Relaxed crystal structures

KCuMnS2 (Cccm), relaxed in PBE:
{"group": "Cccm", "cell": {"a": 5.52, "b": 13.299, "c": 5.541}, "sites": [["Mn", "4a", 0, 0, 0.25], ["Cu", "4b", 0, 0.5, 0.25], ["K", "4f", 0.25, 0.75, 0], ["S", "8l", 0.2436, 0.102, 0]]}

NaCuMnS2 (P3m1), relaxed in PBE:
{"group": "P3m1", "cell": {"a": 3.906, "c": 6.941}, "sites": [["Na", "1a", 0, 0, 0], ["S", "1b", "1/3", "2/3", 0.2554], ["S", "1c", "2/3", "1/3", 0.7159], ["Mn", "1b", "1/3", "2/3", 0.596], ["Cu", "1c", "2/3", "1/3", 0.3496]]}

KCuCoS2 (Cccm), relaxed in PBE:
{"group": "Cccm", "cell": {"a": 5.455, "b": 13.103, "c": 5.402}, "sites": [["Co", "4a", 0, 0, 0.25], ["Cu", "4b", 0, 0.5, 0.25], ["K", "4f", 0.25, 0.75, 0], ["S", "8l", 0.2386, 0.1001, 0]]}

KCuMnS2 (Imma), relaxed in PBE:
{"group": "Imma", "cell": {"a": 11.014, "b": 5.524, "c": 13.323}, "sites": [["Mn", "8f", 0.1258, 0, 0], ["Cu", "8f", 0.3809, 0, 0], ["S", "4e", 0, 0.25, 0.1], ["S", "8i", 0.2441, 0.25, 0.9007], ["S", "4e", 0, 0.25, 0.3913], ["K", "4e", 0, 0.25, 0.7331], ["K", "4c", 0.25, 0.25, 0.25]]}

KCuMn3S4 (Ima2), relaxed in PBE:
{"group": "Ima2", "cell": {"a": 5.481, "b": 13.887, "c": 10.97}, "sites": [["Cu", "4a", 0, 0, 0], ["Mn", "4a", 0, 0, 0.2479], ["Mn", "4a", 0, 0, 0.4988], ["Mn", "4a", 0, 0, 0.7496], ["S", "4b", 0.25, 0.0962, 0.1297], ["S", "4b", 0.25, 0.9039, 0.3755], ["S", "4b", 0.25, 0.0957, 0.6223], ["S", "4b", 0.25, 0.9046, 0.8692], ["K", "4b", 0.25, 0.2421, 0.8787]]}

KCuMn3S4 (Ima2), no spin, relaxed in PBE:
{"group": "Ima2", "cell": {"a": 5.208, "b": 13.907, "c": 10.185}, "sites": [["Cu", "4a", 0, 0, 0], ["Mn", "4a", 0, 0, 0.2581], ["Mn", "4a", 0, 0, 0.5002], ["Mn", "4a", 0, 0, 0.7424], ["S", "4b", 0.25, 0.096, 0.1432], ["S", "4b", 0.25, 0.9066, 0.3781], ["S", "4b", 0.25, 0.0931, 0.6224], ["S", "4b", 0.25, 0.9034, 0.8563], ["K", "4b", 0.25, 0.2467, 0.8804]]}

KCuMn2S3 (Fmmm), relaxed in PBE:
{"group": "Fmmm", "cell": {"a": 16.491, "b": 5.481, "c": 13.678}, "sites": [["Cu", "8f", 0.25, 0.25, 0.25], ["Mn", "16l", 0.0843, 0.25, 0.25], ["S", "8i", 0, 0, 0.3465], ["S", "16n", 0.1643, 0, 0.151], ["K", "8g", 0.3444, 0, 0]]}

NaCuMn2S3 (Fmmm), relaxed in PBE:
{"group": "Fmmm", "cell": {"a": 16.351, "b": 5.409, "c": 12.783}, "sites": [["Cu", "8f", 0.25, 0.25, 0.25], ["Mn", "16l", 0.0843, 0.25, 0.25], ["S", "8i", 0, 0, 0.3547], ["S", "16n", 0.1641, 0, 0.1426], ["Na", "8g", 0.3471, 0, 0]]}

CsCuMn2S3 (Fmmm), relaxed in PBE:
{"group": "Fmmm", "cell": {"a": 16.655, "b": 5.544, "c": 14.926}, "sites": [["Cu", "8f", 0.25, 0.25, 0.25], ["Mn", "16l", 0.0845, 0.25, 0.25], ["S", "8i", 0, 0, 0.3371], ["S", "16n", 0.1644, 0, 0.1607], ["Cs", "8g", 0.3462, 0, 0]]}

CsCuMn3S4 (Ima2), relaxed in PBE:
{"group": "Ima2", "cell": {"a": 15.19, "b": 5.539, "c": 11.118}, "sites": [["Cu", "4a", 0, 0, 0], ["Mn", "4a", 0, 0, 0.2533], ["Mn", "4a", 0, 0, 0.5002], ["Mn", "4a", 0, 0, 0.7479], ["S", "8c", 0.0871, 0.2527, 0.1282], ["S", "8c", 0.0872, 0.7529, 0.3723], ["Cs", "4b", 0.25, 0.7587, 0.1219]]}
